Relaxed surfaces of Mg6GeO8 (Fm-3m)

Miller indices refer to the conventional cell with roughly a = 8.3 Å. A slab's termination, or an adsorbate's site, needn't be the most stable one. Unless it was free, the lattice is the bulk crystal's, which may come from another functional.

A (311) slab (6 Ge, 36 Mg and 48 O atoms), relaxed in RPBE with the first 36 atoms held:
90
Lattice="6.0637 0 0 0 20.1111 0 0 0 22.0767" pbc="T T F"
Mg 0 2.742 9.746
Mg 1.516 7.77 9.746
Mg 4.548 7.77 9.746
Mg 3.032 12.798 9.746
Mg 1.516 17.826 9.746
Mg 4.548 17.826 9.746
O 3.032 9.225 10.216
O 0 19.28 10.216
O 0 9.141 10.392
O 3.032 19.197 10.392
O 1.378 4.238 10.451
O 4.686 4.238 10.451
O 1.654 14.294 10.451
O 4.41 14.294 10.451
Mg 1.516 0.457 11.038
Mg 4.548 0.457 11.038
Ge 0 5.485 11.038
Mg 3.032 5.485 11.038
Mg 1.516 10.513 11.038
Mg 4.548 10.513 11.038
Mg 0 15.54 11.038
Ge 3.032 15.54 11.038
O 1.378 6.731 11.626
O 4.686 6.731 11.626
O 1.654 16.787 11.626
O 4.41 16.787 11.626
O 0 1.828 11.685
O 3.032 11.884 11.685
O 3.032 1.745 11.861
O 0 11.801 11.861
Mg 1.516 3.199 12.331
Mg 4.548 3.199 12.331
Mg 0 8.227 12.331
Mg 1.516 13.255 12.331
Mg 4.548 13.255 12.331
Mg 3.032 18.283 12.331
O 3.242 4.41 7.315
Mg 3.005 7.377 7.341
Mg 1.416 12.883 7.395
Mg 4.352 2.773 7.54
O 0.101 14.187 7.459
O 4.764 19.4 7.702
O 1.671 8.769 7.796
O 4.374 8.769 7.756
O 5.988 3.775 7.907
O 1.605 18.979 7.908
O 2.961 13.819 7.954
Mg 1.613 4.61 8.376
Mg 6.014 9.961 8.404
Mg 4.612 14.929 8.405
Ge 0.207 19.931 8.44
Mg 3.092 0.083 8.496
Mg 4.664 5.127 8.534
Ge 3.041 9.971 8.507
Mg 1.479 15.266 8.481
O 1.62 11.225 8.681
O 1.259 1.255 9.043
O 4.377 11.15 8.954
O 4.391 1.58 9.108
O 3.061 6.479 9.11
O 6.051 16.502 9.206
O 0.012 6.393 9.268
O 3.04 16.439 9.258
O 0.012 4.576 12.808
O 3.04 14.642 12.819
O 6.051 14.579 12.87
O 3.061 4.491 12.967
O 4.391 9.39 12.968
O 1.259 9.715 13.034
O 4.377 19.931 13.123
O 1.62 19.856 13.396
Mg 4.664 5.843 13.542
Ge 3.041 0.999 13.569
Mg 3.092 10.886 13.581
Ge 0.207 11.149 13.637
Mg 1.479 15.815 13.595
Mg 6.014 1.009 13.673
Mg 1.613 6.36 13.701
Mg 4.612 16.152 13.672
O 2.961 17.261 14.122
O 5.988 7.195 14.169
O 1.605 12.101 14.169
O 1.671 2.201 14.281
O 4.374 2.201 14.321
O 4.764 11.681 14.375
Mg 4.352 8.197 14.537
O 0.101 16.894 14.617
Mg 3.005 3.593 14.736
Mg 1.416 18.198 14.682
O 3.242 6.559 14.762

A (311) slab with H added as an adsorbate (6 Ge, 1 H, 36 Mg and 48 O atoms, net moment 0.3 μB), relaxed in RPBE with the first 49 atoms held:
91
Lattice="6.0637 0 0 0 20.1111 0 0 0 22.0767" pbc="T T F"
O 3.242 4.41 6.065
Mg 3.005 7.377 6.091
Mg 1.416 12.883 6.145
O 0.101 14.187 6.209
Mg 4.352 2.773 6.29
O 1.671 8.769 6.546
O 4.374 8.769 6.506
O 4.764 19.4 6.452
O 5.988 3.775 6.657
O 2.961 13.819 6.704
O 1.605 18.979 6.658
Mg 1.613 4.61 7.126
Mg 3.092 0.083 7.246
Mg 6.014 9.961 7.154
Mg 4.612 14.929 7.155
Mg 1.479 15.266 7.231
Ge 0.207 19.931 7.19
Mg 4.664 5.127 7.284
Ge 3.041 9.971 7.257
O 1.62 11.225 7.431
O 4.377 11.15 7.704
O 1.259 1.255 7.793
O 4.391 1.58 7.858
O 3.061 6.479 7.86
O 0.012 6.393 8.018
O 3.04 16.439 8.008
O 6.051 16.502 7.956
Mg 0 2.742 8.496
Mg 1.516 7.77 8.496
Mg 4.548 7.77 8.496
Mg 3.032 12.798 8.496
Mg 1.516 17.826 8.496
Mg 4.548 17.826 8.496
O 3.032 9.225 8.966
O 0 19.28 8.966
O 0 9.141 9.142
O 3.032 19.197 9.142
O 1.378 4.238 9.201
O 4.686 4.238 9.201
O 1.654 14.294 9.201
O 4.41 14.294 9.201
Mg 1.516 0.457 9.788
Mg 4.548 0.457 9.788
Ge 0 5.485 9.788
Mg 3.032 5.485 9.788
Mg 1.516 10.513 9.788
Mg 4.548 10.513 9.788
Mg 0 15.54 9.788
Ge 3.032 15.54 9.788
O 3.008 11.819 10.322
O 1.402 6.728 10.381
O 4.67 6.707 10.352
O 1.686 16.796 10.419
O 4.42 16.803 10.419
O 6.052 1.808 10.488
O 6.033 11.81 10.487
O 2.957 1.736 10.635
Mg 4.534 3.17 11.004
Mg 1.472 3.217 11.077
Mg 1.496 13.298 11.109
Mg 0.036 8.267 11.177
Mg 4.591 13.319 11.158
Mg 3.14 18.225 11.155
O 6.061 4.593 11.549
O 3.056 14.648 11.594
O 3.045 4.481 11.749
O 6.062 14.712 11.683
O 1.289 9.775 11.768
O 4.372 19.86 11.845
O 4.58 9.589 11.93
O 1.606 19.755 12.081
Ge 3.024 0.95 12.345
Mg 4.62 5.834 12.299
Mg 3.013 11.004 12.313
Ge 0.06 11.153 12.279
Mg 1.56 15.852 12.318
Mg 6.009 0.985 12.449
Mg 1.591 6.269 12.448
Mg 4.573 16.05 12.357
O 5.983 7.188 12.921
O 4.663 12.043 12.871
O 1.455 12.149 12.864
O 1.631 2.148 13.031
O 4.376 2.151 13.044
O 2.979 17.165 12.978
Mg 4.378 8.194 13.358
Mg 2.996 3.489 13.508
O 3.207 6.665 13.465
O 0.131 16.948 13.549
Mg 1.601 18.365 13.558
H 6.006 16.641 14.451

A (311) slab with H added as an adsorbate (6 Ge, 1 H, 36 Mg and 48 O atoms, net moment 0.3 μB), relaxed in RPBE with the first 49 atoms held:
91
Lattice="6.0637 0 0 0 20.1111 0 0 0 22.0767" pbc="T T F"
O 3.242 4.41 6.065
Mg 3.005 7.377 6.091
Mg 1.416 12.883 6.145
O 0.101 14.187 6.209
Mg 4.352 2.773 6.29
O 1.671 8.769 6.546
O 4.374 8.769 6.506
O 4.764 19.4 6.452
O 5.988 3.775 6.657
O 2.961 13.819 6.704
O 1.605 18.979 6.658
Mg 1.613 4.61 7.126
Mg 3.092 0.083 7.246
Mg 6.014 9.961 7.154
Mg 4.612 14.929 7.155
Mg 1.479 15.266 7.231
Ge 0.207 19.931 7.19
Mg 4.664 5.127 7.284
Ge 3.041 9.971 7.257
O 1.62 11.225 7.431
O 4.377 11.15 7.704
O 1.259 1.255 7.793
O 4.391 1.58 7.858
O 3.061 6.479 7.86
O 0.012 6.393 8.018
O 3.04 16.439 8.008
O 6.051 16.502 7.956
Mg 0 2.742 8.496
Mg 1.516 7.77 8.496
Mg 4.548 7.77 8.496
Mg 3.032 12.798 8.496
Mg 1.516 17.826 8.496
Mg 4.548 17.826 8.496
O 3.032 9.225 8.966
O 0 19.28 8.966
O 0 9.141 9.142
O 3.032 19.197 9.142
O 1.378 4.238 9.201
O 4.686 4.238 9.201
O 1.654 14.294 9.201
O 4.41 14.294 9.201
Mg 1.516 0.457 9.788
Mg 4.548 0.457 9.788
Ge 0 5.485 9.788
Mg 3.032 5.485 9.788
Mg 1.516 10.513 9.788
Mg 4.548 10.513 9.788
Mg 0 15.54 9.788
Ge 3.032 15.54 9.788
O 4.668 6.709 10.345
O 3.014 11.823 10.314
O 1.403 6.732 10.373
O 1.631 16.859 10.441
O 4.436 16.865 10.442
O 6.06 1.845 10.451
O 6.037 11.783 10.47
O 3.011 1.691 10.682
Mg 4.541 3.149 11.006
Mg 1.49 3.201 11.068
Mg 1.496 13.31 11.117
Mg 4.588 13.285 11.117
Mg 0.03 8.264 11.181
Mg 3.032 18.246 11.199
O 0.013 4.607 11.542
O 6.063 14.603 11.617
O 3.04 14.689 11.571
O 3.051 4.473 11.739
Mg 6.059 18.292 11.722
O 1.487 19.713 11.738
O 4.569 19.717 11.737
O 1.288 9.769 11.767
O 4.565 9.572 11.924
Mg 4.615 5.825 12.29
Mg 3.018 10.989 12.314
Ge 0.069 11.155 12.273
Ge 3.02 0.858 12.412
Mg 6.055 1.049 12.427
Mg 1.576 6.247 12.439
Mg 1.44 15.884 12.447
Mg 4.623 15.883 12.439
O 5.974 7.181 12.92
O 4.666 12.033 12.854
O 1.467 12.141 12.857
O 1.601 2.168 13.025
O 4.44 2.164 13.017
O 3.031 17.064 12.982
O 6.062 17 13.108
Mg 4.362 8.179 13.352
Mg 3.021 3.438 13.461
O 3.196 6.646 13.456
H 3.035 17.556 13.813

A (311) slab (6 Ge, 36 Mg and 48 O atoms), relaxed in RPBE with the first 49 atoms held:
90
Lattice="6.0637 0 0 0 20.1111 0 0 0 22.0767" pbc="T T F"
O 3.242 4.41 6.065
Mg 3.005 7.377 6.091
Mg 1.416 12.883 6.145
O 0.101 14.187 6.209
Mg 4.352 2.773 6.29
O 1.671 8.769 6.546
O 4.374 8.769 6.506
O 4.764 19.4 6.452
O 5.988 3.775 6.657
O 2.961 13.819 6.704
O 1.605 18.979 6.658
Mg 1.613 4.61 7.126
Mg 3.092 0.083 7.246
Mg 6.014 9.961 7.154
Mg 4.612 14.929 7.155
Mg 1.479 15.266 7.231
Ge 0.207 19.931 7.19
Mg 4.664 5.127 7.284
Ge 3.041 9.971 7.257
O 1.62 11.225 7.431
O 4.377 11.15 7.704
O 1.259 1.255 7.793
O 4.391 1.58 7.858
O 3.061 6.479 7.86
O 0.012 6.393 8.018
O 3.04 16.439 8.008
O 6.051 16.502 7.956
Mg 0 2.742 8.496
Mg 1.516 7.77 8.496
Mg 4.548 7.77 8.496
Mg 3.032 12.798 8.496
Mg 1.516 17.826 8.496
Mg 4.548 17.826 8.496
O 3.032 9.225 8.966
O 0 19.28 8.966
O 0 9.141 9.142
O 3.032 19.197 9.142
O 1.378 4.238 9.201
O 4.686 4.238 9.201
O 1.654 14.294 9.201
O 4.41 14.294 9.201
Mg 1.516 0.457 9.788
Mg 4.548 0.457 9.788
Ge 0 5.485 9.788
Mg 3.032 5.485 9.788
Mg 1.516 10.513 9.788
Mg 4.548 10.513 9.788
Mg 0 15.54 9.788
Ge 3.032 15.54 9.788
O 4.664 6.691 10.349
O 3.018 11.777 10.328
O 1.378 6.722 10.402
O 1.706 16.809 10.392
O 4.446 16.798 10.395
O 6.046 1.807 10.497
O 6.05 11.783 10.512
O 2.92 1.738 10.629
Mg 4.517 3.151 10.959
Mg 1.481 3.221 11.052
Mg 1.539 13.348 11.107
Mg 4.601 13.359 11.168
Mg 3.215 18.171 11.195
Mg 5.921 8.282 11.281
O 3.069 4.464 11.596
O 0.019 4.584 11.55
O 0.024 14.638 11.645
O 3.06 14.656 11.58
O 1.15 9.744 11.86
O 4.33 19.965 11.896
O 4.251 9.297 12.001
Mg 4.595 5.752 12.225
Mg 3.068 10.907 12.331
Ge 0.182 11.248 12.325
Ge 2.994 1.06 12.377
Mg 1.466 6.177 12.421
Mg 1.531 15.867 12.369
O 1.594 19.911 12.396
Mg 5.987 1.068 12.502
Mg 4.695 16.144 12.494
O 4.718 11.917 12.901
O 1.591 12.173 12.871
O 1.644 2.329 13.033
O 5.871 7.09 12.986
O 3.025 17.223 12.955
O 4.333 2.251 13.075
Mg 4.174 7.961 13.446
O 0.17 16.911 13.419
Mg 2.993 3.745 13.462
Mg 1.491 18.221 13.518
O 3.123 6.209 13.577
